Relaxed structures from a DFT study of a single Al adatom on bare NiAl(110)

They can include metastable forms and reference structures, such as a clean host or a free molecule. Learned potentials proposed many of the starting structures, and made any amorphous part.

A clean slab (32 Al and 32 Ni atoms), relaxed in r2SCAN+rVV10 with the first 32 atoms held:
64
Lattice="11.4299 0 0 -5.7149 8.0822 0 0 0 21.6" pbc="T T F"
Al 1.429 0 2
Al 4.286 0 2
Al 7.144 0 2
Al 10.001 0 2
Ni 0 2.021 2
Ni 2.857 2.021 2
Ni 5.715 2.021 2
Ni 8.572 2.021 2
Al -1.429 4.041 2
Al 1.429 4.041 2
Al 4.286 4.041 2
Al 7.144 4.041 2
Ni -2.857 6.062 2
Ni 0 6.062 2
Ni 2.857 6.062 2
Ni 5.715 6.062 2
Ni 0 0 4.021
Ni 2.857 0 4.021
Ni 5.715 0 4.021
Ni 8.572 0 4.021
Al -1.429 2.021 4.021
Al 1.429 2.021 4.021
Al 4.286 2.021 4.021
Al 7.144 2.021 4.021
Ni -2.857 4.041 4.021
Ni 0 4.041 4.021
Ni 2.857 4.041 4.021
Ni 5.715 4.041 4.021
Al -4.286 6.062 4.021
Al -1.429 6.062 4.021
Al 1.429 6.062 4.021
Al 4.286 6.062 4.021
Al 1.429 0 6.038
Al 4.286 0 6.038
Al 7.144 0 6.038
Al 10.001 0 6.038
Ni 0 2.021 6.01
Ni 2.857 2.021 6.01
Ni 5.715 2.021 6.01
Ni 8.572 2.021 6.01
Al -1.429 4.041 6.038
Al 1.429 4.041 6.038
Al 4.286 4.041 6.038
Al 7.144 4.041 6.038
Ni -2.857 6.062 6.01
Ni 0 6.062 6.01
Ni 2.857 6.062 6.01
Ni 5.715 6.062 6.01
Ni 0 0 7.94
Ni 2.857 0 7.94
Ni 5.715 0 7.94
Ni 8.572 0 7.94
Ni -2.857 4.041 7.94
Ni 0 4.041 7.94
Ni 2.857 4.041 7.94
Ni 5.715 4.041 7.94
Al -1.429 2.021 8.133
Al 1.429 2.021 8.133
Al 4.286 2.021 8.133
Al 7.144 2.021 8.133
Al -4.286 6.062 8.133
Al -1.429 6.062 8.133
Al 1.429 6.062 8.133
Al 4.286 6.062 8.133

A clean slab (32 Al and 32 Ni atoms), relaxed in rev-vdW-DF2 with the first 32 atoms held:
64
Lattice="11.4299 0 0 -5.7149 8.0822 0 0 0 21.6" pbc="T T F"
Al 1.429 0 2
Al 4.286 0 2
Al 7.144 0 2
Al 10.001 0 2
Ni 0 2.021 2
Ni 2.857 2.021 2
Ni 5.715 2.021 2
Ni 8.572 2.021 2
Al -1.429 4.041 2
Al 1.429 4.041 2
Al 4.286 4.041 2
Al 7.144 4.041 2
Ni -2.857 6.062 2
Ni 0 6.062 2
Ni 2.857 6.062 2
Ni 5.715 6.062 2
Ni 0 0 4.021
Ni 2.857 0 4.021
Ni 5.715 0 4.021
Ni 8.572 0 4.021
Al -1.429 2.021 4.021
Al 1.429 2.021 4.021
Al 4.286 2.021 4.021
Al 7.144 2.021 4.021
Ni -2.857 4.041 4.021
Ni 0 4.041 4.021
Ni 2.857 4.041 4.021
Ni 5.715 4.041 4.021
Al -4.286 6.062 4.021
Al -1.429 6.062 4.021
Al 1.429 6.062 4.021
Al 4.286 6.062 4.021
Ni 0 2.021 6.033
Ni 2.857 2.021 6.033
Ni 5.715 2.021 6.033
Ni 8.572 2.021 6.033
Ni -2.857 6.062 6.033
Ni 0 6.062 6.033
Ni 2.857 6.062 6.033
Ni 5.715 6.062 6.033
Al 1.429 0 6.07
Al 4.286 0 6.07
Al 7.144 0 6.07
Al 10.001 0 6.07
Al -1.429 4.041 6.07
Al 1.429 4.041 6.07
Al 4.286 4.041 6.07
Al 7.144 4.041 6.07
Ni 0 0 8.001
Ni 2.857 0 8.001
Ni 5.715 0 8.001
Ni 8.572 0 8.001
Ni -2.857 4.041 8.001
Ni 0 4.041 8.001
Ni 2.857 4.041 8.001
Ni 5.715 4.041 8.001
Al -1.429 2.021 8.207
Al 1.429 2.021 8.207
Al 4.286 2.021 8.207
Al 7.144 2.021 8.207
Al -4.286 6.062 8.207
Al -1.429 6.062 8.207
Al 1.429 6.062 8.207
Al 4.286 6.062 8.207

A clean slab (32 Al and 32 Ni atoms), relaxed in RPBE with the first 32 atoms held:
64
Lattice="11.4299 0 0 -5.7149 8.0822 0 0 0 21.6" pbc="T T F"
Al 1.429 0 2
Al 4.286 0 2
Al 7.144 0 2
Al 10.001 0 2
Ni 0 2.021 2
Ni 2.857 2.021 2
Ni 5.715 2.021 2
Ni 8.572 2.021 2
Al -1.429 4.041 2
Al 1.429 4.041 2
Al 4.286 4.041 2
Al 7.144 4.041 2
Ni -2.857 6.062 2
Ni 0 6.062 2
Ni 2.857 6.062 2
Ni 5.715 6.062 2
Ni 0 0 4.021
Ni 2.857 0 4.021
Ni 5.715 0 4.021
Ni 8.572 0 4.021
Al -1.429 2.021 4.021
Al 1.429 2.021 4.021
Al 4.286 2.021 4.021
Al 7.144 2.021 4.021
Ni -2.857 4.041 4.021
Ni 0 4.041 4.021
Ni 2.857 4.041 4.021
Ni 5.715 4.041 4.021
Al -4.286 6.062 4.021
Al -1.429 6.062 4.021
Al 1.429 6.062 4.021
Al 4.286 6.062 4.021
Al 1.429 0 6.121
Al 4.286 0 6.121
Al 7.144 0 6.121
Al 10.001 0 6.121
Ni 0 2.021 6.074
Ni 2.857 2.021 6.074
Ni 5.715 2.021 6.074
Ni 8.572 2.021 6.074
Al -1.429 4.041 6.121
Al 1.429 4.041 6.121
Al 4.286 4.041 6.121
Al 7.144 4.041 6.121
Ni -2.857 6.062 6.074
Ni 0 6.062 6.074
Ni 2.857 6.062 6.074
Ni 5.715 6.062 6.074
Ni 0 0 8.098
Ni 2.857 0 8.098
Ni 5.715 0 8.098
Ni 8.572 0 8.098
Ni -2.857 4.041 8.098
Ni 0 4.041 8.098
Ni 2.857 4.041 8.098
Ni 5.715 4.041 8.098
Al -1.429 2.021 8.288
Al 1.429 2.021 8.288
Al 4.286 2.021 8.288
Al 7.144 2.021 8.288
Al -4.286 6.062 8.288
Al -1.429 6.062 8.288
Al 1.429 6.062 8.288
Al 4.286 6.062 8.288
